Relaxed structures from a DFT study of F on O's site in amorphous In-Zn oxide (In:Zn = 1:5)

They can include metastable forms and reference structures, such as a clean host or a free molecule. Learned potentials proposed many of the starting structures, and made any amorphous part.

A periodic cell (FIn12O77Zn60, charge +1), relaxed in r2SCAN:
150
Lattice="12.1805 0 0 0 12.1805 0 0 0 12.1805" pbc="T T T"
O 4.844 10.519 0.251
Zn 1.149 11.976 0.297
O 9.47 1.43 0.358
O 0.856 1.769 0.8
Zn 5.005 2.708 0.791
Zn 6.615 10.881 0.808
Zn 9.013 9.099 0.888
Zn 7.703 1.132 1.073
O 8.723 7.156 1.103
In 1.222 4.147 1.215
O 1.089 6.27 1.225
Zn 10.72 6.953 1.239
O 4.26 0.954 1.277
O 11.168 3.9 1.334
Zn 2.986 6.663 1.3
O 11.072 8.974 1.391
In 11.03 1.768 1.53
Zn 7.724 4.459 1.549
O 6.767 2.704 1.648
O 3.345 3.575 1.604
O 4.126 8.2 1.602
O 6.102 5.66 1.724
Zn 0.947 9.044 1.688
Zn 3.676 10.142 1.741
O 1.82 10.821 1.683
O 7.286 9.325 1.837
Zn 2.656 1.751 2.055
Zn 6.981 7.364 2.149
O 6.791 12.085 2.497
O 9.52 11.491 2.605
Zn 4.655 4.696 2.759
Zn 10.819 10.105 3.026
Zn 4.976 0.25 3.085
O 10.876 6.385 3.085
Zn 10.547 4.441 3.18
O 1 4.26 3.325
O 3.323 5.96 3.288
Zn 0.689 6.309 3.288
O 1.63 8.165 3.331
O 8.582 4.144 3.365
Zn 7.066 2.532 3.543
In 7.821 10.518 3.523
O 10.919 1.877 3.573
Zn 3.697 7.865 3.551
O 3.937 10.795 3.569
Zn 1.905 11.251 3.624
O 1.944 1.097 3.695
Zn 9.391 7.214 3.963
Zn 9.61 0.533 4.093
O 7.435 6.956 4.066
O 9.402 9.133 4.129
O 0.168 10.422 4.133
O 5.77 3.902 4.167
In 0.554 2.611 4.497
Zn 7.266 5.114 4.59
O 4.882 0.922 4.946
O 8.026 1.593 4.929
Zn 2.538 5.11 4.913
O 11.096 4.034 5.199
O 4.567 8.271 5.19
In 0.926 8.568 5.268
O 6.799 10.088 5.306
Zn 4.749 10.307 5.276
O 0.924 6.349 5.362
Zn 6.523 8.045 5.403
O 2.624 3.159 5.622
In 2.887 0.945 5.717
In 9.374 3.029 5.668
Zn 4.656 3.51 5.681
O 9.97 11.652 5.655
O 2.093 11.143 5.819
F 9.883 6.709 5.89
Zn 9.665 9.604 5.947
In 12.12 11.481 6.004
O 0.48 1.347 6.138
Zn 6.383 0.985 6.172
O 4.031 5.335 6.304
O 8.038 4.486 6.391
O 11.571 9.233 6.491
In 11.722 5.463 6.607
Zn 3.766 7.249 6.679
O 2.144 8.327 6.994
O 5.6 2.584 7.146
O 7.126 7.546 7.151
Zn 6.879 10.327 7.342
O 4.743 10.518 7.274
Zn 2.857 10.161 7.362
O 9.964 2.181 7.514
In 9.335 0.075 7.604
Zn 2.378 3.278 7.628
O 7.239 0.109 7.675
In 8.551 6.159 7.673
O 2.917 1.244 7.808
Zn 11.949 2.175 7.764
O 0.598 4.034 7.845
O 9.032 9.982 7.799
Zn 7.148 3.461 7.857
O 11.393 11.635 8.002
Zn 4.809 5.023 8.138
O 10.537 5.789 8.289
Zn 10.987 9.768 8.284
O 4.406 6.903 8.531
Zn 4.579 1.804 8.689
Zn 1.062 8.358 8.666
O 6.742 5.203 8.874
O 1.685 10.341 8.907
O 3.718 3.66 9.003
Zn 2.013 0.148 9.14
In 6.289 7.544 9.13
O 6.637 9.638 9.238
Zn 4.902 10.562 9.314
O 0.534 1.422 9.425
O 7.658 2.543 9.505
Zn 9.614 2.433 9.62
O 9.463 0.438 9.733
Zn 0.332 4.781 9.651
O 1.31 6.619 9.659
O 8.574 7.357 9.675
O 11.531 8.673 9.685
Zn 8.522 9.431 9.699
Zn 7.125 0.612 9.828
Zn 10.546 7.018 9.817
O 5.114 0.333 9.864
Zn 11.464 12.165 9.852
Zn 3.202 7.18 10.001
O 3.91 9.042 10.283
O 11.034 3.468 10.393
Zn 6.98 4.007 10.568
Zn 3.36 4.258 10.823
Zn 2.267 9.969 10.789
Zn 0.482 2.394 11.04
O 2.476 11.939 11.046
O 1.472 4.055 11.249
O 6.235 7.3 11.28
O 5.247 3.86 11.444
O 9.387 9.879 11.355
Zn 8.149 6.687 11.499
Zn 0.786 6.918 11.544
Zn 11.448 9.582 11.536
O 3.513 6.128 11.636
O 11.031 6.319 11.574
Zn 9.402 11.866 11.612
Zn 4.302 0.072 11.666
O 11.609 11.559 11.651
O 7.354 12.113 11.706
Zn 10.25 4.462 11.859
O 8.295 4.723 11.853
Zn 4.948 8.633 11.933
O 1.144 8.828 11.9
Zn 5.376 5.741 12.113

A periodic cell (FIn12O77Zn60, charge +1), relaxed in HSE06:
150
Lattice="12.1805 0 0 0 12.1805 0 0 0 12.1805" pbc="T T T"
O 4.842 10.514 0.258
Zn 1.14 11.971 0.295
O 9.482 1.406 0.389
O 0.849 1.767 0.798
Zn 5.008 2.714 0.811
Zn 6.606 10.884 0.819
Zn 9.018 9.1 0.887
Zn 7.711 1.115 1.093
O 8.727 7.16 1.089
In 1.217 4.155 1.212
O 1.086 6.265 1.221
Zn 10.718 6.959 1.238
O 4.255 0.96 1.277
O 11.17 3.907 1.318
Zn 2.978 6.663 1.299
O 11.068 8.978 1.402
In 11.039 1.797 1.524
Zn 7.712 4.455 1.538
O 3.337 3.588 1.604
O 4.103 8.201 1.607
O 6.774 2.694 1.655
O 6.097 5.664 1.721
Zn 0.935 9.051 1.69
Zn 3.669 10.145 1.746
O 1.812 10.821 1.688
O 7.293 9.323 1.835
Zn 2.652 1.762 2.046
Zn 7.007 7.355 2.154
O 6.784 12.067 2.509
O 9.498 11.478 2.634
Zn 4.654 4.714 2.772
Zn 10.811 10.107 3.043
Zn 4.973 0.247 3.091
O 10.875 6.376 3.081
Zn 10.555 4.433 3.181
O 0.966 4.24 3.311
O 3.3 5.952 3.301
Zn 0.687 6.299 3.288
O 1.611 8.162 3.344
O 8.584 4.154 3.35
In 7.816 10.501 3.517
O 10.933 1.876 3.554
Zn 7.087 2.572 3.55
Zn 3.676 7.857 3.556
O 3.935 10.793 3.575
Zn 1.902 11.258 3.627
O 1.952 1.105 3.696
Zn 9.405 7.217 3.973
Zn 9.62 0.542 4.094
O 7.446 6.955 4.067
O 9.397 9.132 4.136
O 0.168 10.422 4.145
O 5.774 3.923 4.177
In 0.554 2.598 4.486
Zn 7.291 5.114 4.596
O 4.877 0.938 4.948
O 8.046 1.618 4.931
Zn 2.528 5.115 4.939
O 11.09 4.013 5.211
O 4.577 8.254 5.183
In 0.908 8.554 5.267
O 6.806 10.08 5.298
Zn 4.759 10.284 5.27
O 0.903 6.339 5.372
Zn 6.536 8.041 5.406
O 2.626 3.158 5.615
In 2.892 0.955 5.711
In 9.381 3.025 5.701
Zn 4.659 3.513 5.683
O 9.984 11.668 5.664
O 2.087 11.174 5.817
F 9.886 6.696 5.889
Zn 9.677 9.63 5.943
In 12.126 11.488 6.003
O 0.472 1.353 6.124
Zn 6.39 1.001 6.164
O 4.013 5.328 6.324
O 8.055 4.48 6.405
O 11.576 9.236 6.483
In 11.715 5.439 6.606
Zn 3.774 7.253 6.684
O 2.139 8.327 6.971
O 5.602 2.59 7.149
O 7.131 7.521 7.154
Zn 2.844 10.164 7.336
Zn 6.876 10.344 7.339
O 4.736 10.509 7.268
O 9.969 2.169 7.523
In 9.342 0.07 7.608
Zn 2.386 3.282 7.621
O 7.255 0.114 7.66
In 8.551 6.152 7.678
O 2.915 1.246 7.796
Zn 11.958 2.168 7.76
O 0.602 4.034 7.843
O 9.037 9.993 7.8
Zn 7.144 3.463 7.867
O 11.4 11.639 7.993
Zn 4.803 5.028 8.151
O 10.532 5.792 8.272
Zn 10.989 9.775 8.269
O 4.42 6.911 8.535
Zn 4.572 1.801 8.682
Zn 1.066 8.36 8.656
O 6.745 5.199 8.874
O 1.696 10.341 8.897
O 3.715 3.661 9.011
Zn 2.01 0.15 9.138
In 6.299 7.539 9.125
O 6.636 9.623 9.223
Zn 4.904 10.551 9.305
O 0.536 1.423 9.428
O 7.658 2.54 9.51
Zn 9.615 2.426 9.613
Zn 0.353 4.778 9.649
O 9.467 0.433 9.729
O 1.319 6.628 9.658
O 8.573 7.35 9.667
O 11.531 8.676 9.666
Zn 8.518 9.424 9.692
Zn 7.121 0.616 9.844
Zn 10.548 7.024 9.802
Zn 11.461 12.174 9.845
O 5.112 0.328 9.863
Zn 3.215 7.179 10.005
O 3.903 9.043 10.288
O 11.034 3.467 10.388
Zn 6.98 4 10.571
Zn 3.365 4.252 10.837
Zn 2.262 9.972 10.782
Zn 0.478 2.401 11.039
O 2.469 11.938 11.047
O 1.473 4.055 11.257
O 6.23 7.3 11.267
O 9.383 9.873 11.35
O 5.252 3.859 11.454
Zn 8.141 6.684 11.492
Zn 0.779 6.93 11.54
Zn 11.442 9.582 11.527
O 3.515 6.127 11.64
O 11.031 6.33 11.563
O 11.61 11.552 11.637
Zn 9.405 11.863 11.609
Zn 4.293 0.06 11.668
O 7.36 12.111 11.716
Zn 10.256 4.476 11.842
O 8.296 4.723 11.848
Zn 4.934 8.628 11.936
O 1.136 8.834 11.899
Zn 5.376 5.743 12.11

A periodic cell (FIn12O77Zn60, charge -1), relaxed in r2SCAN:
150
Lattice="12.1805 0 0 0 12.1805 0 0 0 12.1805" pbc="T T T"
Zn 1.106 11.929 0.227
O 4.868 10.53 0.284
O 9.523 1.326 0.437
Zn 5.029 2.694 0.822
O 0.831 1.695 0.86
Zn 8.993 9.095 0.914
Zn 6.619 10.891 0.901
Zn 7.742 1.125 1.142
O 8.673 7.149 1.112
In 1.237 4.135 1.217
O 1.062 6.259 1.197
O 4.273 0.948 1.296
O 11.149 3.897 1.335
Zn 2.963 6.672 1.27
Zn 10.659 6.955 1.261
O 11.036 8.963 1.418
In 11.031 1.785 1.625
O 3.352 3.544 1.633
Zn 7.754 4.491 1.553
O 4.113 8.203 1.581
O 1.807 10.837 1.649
O 6.807 2.72 1.65
Zn 0.89 9.086 1.654
Zn 3.642 10.139 1.723
O 6.106 5.657 1.752
O 7.3 9.336 1.915
Zn 2.642 1.713 2.055
Zn 6.965 7.373 2.173
O 6.803 12.098 2.585
Zn 4.63 4.692 2.748
O 9.511 11.481 2.654
Zn 4.966 0.233 3.102
O 10.846 6.417 3.113
Zn 10.791 10.075 3.062
Zn 10.615 4.463 3.224
O 0.896 4.244 3.274
O 3.303 5.961 3.264
Zn 0.691 6.332 3.255
O 1.637 8.223 3.271
O 8.61 4.182 3.367
Zn 7.082 2.553 3.542
Zn 3.664 7.877 3.524
In 7.844 10.515 3.617
O 3.904 10.79 3.557
Zn 1.896 11.259 3.598
O 1.927 1.104 3.715
O 10.886 1.952 3.672
Zn 9.581 0.557 4.117
O 5.741 3.887 4.146
O 7.409 6.972 4.09
Zn 9.377 7.216 4.051
O 0.172 10.441 4.092
O 9.426 9.133 4.242
In 0.579 2.676 4.563
Zn 7.23 5.116 4.559
O 8.03 1.633 4.929
O 4.838 0.895 4.956
Zn 2.562 5.199 4.972
O 0.972 6.361 5.235
O 4.497 8.287 5.18
O 11.133 4.127 5.3
In 0.978 8.554 5.252
O 6.697 10.102 5.305
Zn 4.659 10.33 5.314
Zn 6.465 8.082 5.392
O 2.612 3.192 5.619
O 9.966 11.657 5.643
In 2.856 0.914 5.744
In 9.402 3.08 5.653
Zn 4.638 3.52 5.673
O 2.099 11.086 5.838
In 12.092 11.496 5.944
F 9.725 6.816 6.047
Zn 6.369 0.992 6.131
O 0.543 1.325 6.132
Zn 9.778 9.511 6.099
O 7.93 4.433 6.326
O 4.07 5.354 6.319
O 11.7 9.334 6.515
Zn 3.803 7.275 6.718
In 11.745 5.549 6.78
O 5.546 2.564 7.124
O 2.112 8.237 7.051
O 6.94 7.524 7.155
Zn 6.885 10.342 7.347
O 4.672 10.476 7.324
Zn 2.785 10.061 7.44
O 9.994 2.154 7.472
In 9.306 0.005 7.604
O 7.205 0.15 7.62
Zn 2.394 3.264 7.64
In 8.333 6.109 7.656
O 8.886 9.985 7.706
O 2.921 1.255 7.831
Zn 11.975 2.074 7.774
Zn 7.084 3.418 7.834
O 0.603 3.909 7.909
O 11.389 11.704 7.987
Zn 4.787 5.054 8.172
Zn 0.694 7.416 8.259
Zn 11.915 9.899 8.417
O 10.03 5.217 8.467
O 4.378 6.927 8.585
Zn 4.598 1.799 8.707
O 6.664 5.163 8.877
O 1.588 10.471 8.903
O 3.73 3.656 9.021
Zn 9.709 3.259 9.149
Zn 1.988 0.208 9.18
In 6.242 7.652 9.176
O 6.653 9.702 9.299
Zn 4.948 10.646 9.322
O 7.83 2.628 9.448
O 0.478 1.394 9.498
O 8.506 7.384 9.631
O 11.484 8.469 9.581
Zn 8.655 9.472 9.578
O 9.264 0.131 9.727
Zn 0.516 4.623 9.733
Zn 10.44 6.816 9.667
O 1.396 6.417 9.802
Zn 11.236 0.118 9.863
O 5.218 0.399 9.902
Zn 7.289 0.658 9.866
Zn 3.178 7.222 10.059
O 3.891 9.085 10.288
O 11.127 3.51 10.456
Zn 7.012 3.989 10.554
Zn 2.198 9.951 10.713
Zn 3.426 4.241 10.853
O 2.52 11.933 11.05
Zn 0.437 2.316 11.135
O 1.582 3.89 11.321
O 6.232 7.326 11.31
Zn 11.382 9.498 11.415
O 9.371 9.795 11.36
O 5.302 3.84 11.472
Zn 8.171 6.731 11.469
Zn 0.653 6.951 11.532
O 10.922 6.365 11.565
O 11.598 11.476 11.569
Zn 4.345 0.07 11.671
O 3.562 6.103 11.66
Zn 9.37 11.784 11.667
O 8.291 4.751 11.849
O 7.339 12.13 11.805
Zn 10.243 4.474 11.874
Zn 4.946 8.663 11.932
O 1.084 8.837 11.864
Zn 5.421 5.74 12.125

A periodic cell (FIn12O77Zn60, charge -1), relaxed in HSE06:
150
Lattice="12.1805 0 0 0 12.1805 0 0 0 12.1805" pbc="T T T"
Zn 1.098 11.926 0.226
O 4.866 10.527 0.288
O 9.538 1.302 0.474
Zn 5.037 2.697 0.837
O 0.827 1.695 0.852
Zn 9 9.1 0.917
Zn 6.608 10.896 0.911
O 8.675 7.157 1.101
Zn 7.753 1.106 1.167
In 1.239 4.146 1.215
O 1.063 6.256 1.196
O 4.269 0.953 1.293
O 11.155 3.908 1.322
Zn 2.958 6.676 1.267
Zn 10.655 6.965 1.267
O 11.03 8.969 1.438
Zn 7.742 4.488 1.539
In 11.046 1.818 1.614
O 3.35 3.553 1.633
O 4.093 8.212 1.583
O 6.816 2.709 1.657
O 6.103 5.663 1.744
Zn 0.877 9.099 1.658
Zn 3.638 10.147 1.729
O 1.802 10.841 1.653
O 7.306 9.336 1.913
Zn 2.639 1.723 2.047
Zn 6.99 7.366 2.178
O 6.795 12.082 2.596
O 9.485 11.469 2.686
Zn 4.635 4.706 2.754
Zn 4.962 0.235 3.11
O 10.843 6.408 3.113
Zn 10.78 10.079 3.087
Zn 10.618 4.455 3.229
Zn 0.688 6.323 3.247
O 0.879 4.218 3.26
O 8.609 4.195 3.35
O 3.292 5.957 3.26
O 1.626 8.231 3.282
Zn 7.114 2.601 3.55
Zn 3.643 7.872 3.526
O 10.905 1.952 3.648
In 7.835 10.5 3.611
O 3.905 10.791 3.563
Zn 1.893 11.262 3.604
O 1.936 1.109 3.714
Zn 9.599 0.567 4.121
O 7.416 6.972 4.091
Zn 9.39 7.218 4.07
O 0.171 10.444 4.102
O 5.748 3.907 4.152
O 9.418 9.132 4.256
In 0.58 2.661 4.552
Zn 7.251 5.119 4.568
O 8.059 1.66 4.93
O 4.833 0.924 4.954
Zn 2.56 5.193 4.973
O 0.973 6.35 5.215
O 4.508 8.267 5.172
O 11.131 4.111 5.313
In 0.959 8.525 5.253
O 6.704 10.091 5.297
Zn 4.668 10.302 5.308
Zn 6.476 8.073 5.4
O 2.614 3.185 5.608
In 2.859 0.922 5.737
In 9.413 3.08 5.698
Zn 4.641 3.515 5.67
O 9.985 11.674 5.654
O 2.097 11.116 5.833
In 12.101 11.497 5.945
Zn 6.378 1.01 6.117
O 0.536 1.325 6.118
F 9.703 6.797 6.053
Zn 9.79 9.536 6.102
O 7.939 4.423 6.336
O 4.052 5.343 6.33
O 11.711 9.34 6.503
Zn 3.804 7.27 6.717
In 11.756 5.539 6.781
O 2.11 8.236 7.03
O 5.548 2.566 7.127
O 6.939 7.496 7.161
Zn 6.892 10.359 7.339
O 4.663 10.472 7.315
Zn 2.772 10.063 7.412
O 9.998 2.146 7.491
In 9.313 0 7.608
O 7.222 0.155 7.594
Zn 2.405 3.261 7.631
In 8.325 6.093 7.669
O 8.888 9.996 7.707
O 2.919 1.253 7.82
Zn 11.984 2.069 7.768
Zn 7.081 3.414 7.845
O 0.613 3.895 7.908
O 11.391 11.698 7.982
Zn 4.781 5.056 8.178
Zn 0.687 7.388 8.247
Zn 11.932 9.893 8.403
O 9.991 5.205 8.496
O 4.39 6.932 8.585
Zn 4.592 1.791 8.699
O 6.66 5.15 8.875
O 1.597 10.474 8.891
O 3.729 3.655 9.027
Zn 1.978 0.21 9.177
Zn 9.706 3.259 9.162
In 6.246 7.654 9.17
O 6.647 9.693 9.28
Zn 4.947 10.638 9.308
O 0.472 1.391 9.501
O 7.825 2.623 9.458
O 8.495 7.387 9.629
O 11.485 8.471 9.569
Zn 8.646 9.47 9.576
O 9.263 0.13 9.723
Zn 0.522 4.625 9.722
Zn 10.431 6.822 9.66
O 1.401 6.421 9.808
Zn 11.235 0.115 9.853
O 5.216 0.392 9.9
Zn 7.292 0.66 9.887
Zn 3.186 7.217 10.054
O 3.881 9.085 10.29
O 11.133 3.513 10.459
Zn 7.011 3.987 10.556
Zn 2.191 9.953 10.702
Zn 3.429 4.239 10.862
O 2.51 11.932 11.048
Zn 0.445 2.328 11.128
O 1.584 3.896 11.33
O 6.222 7.329 11.295
Zn 11.375 9.498 11.403
O 9.367 9.793 11.359
O 5.304 3.84 11.481
Zn 8.159 6.733 11.465
Zn 0.648 6.961 11.527
O 10.92 6.381 11.565
O 11.598 11.471 11.554
Zn 4.332 0.059 11.671
O 3.564 6.107 11.661
Zn 9.375 11.785 11.663
O 8.294 4.755 11.842
O 7.349 12.129 11.819
Zn 10.253 4.495 11.863
Zn 4.927 8.661 11.932
O 1.075 8.845 11.865
Zn 5.419 5.744 12.12
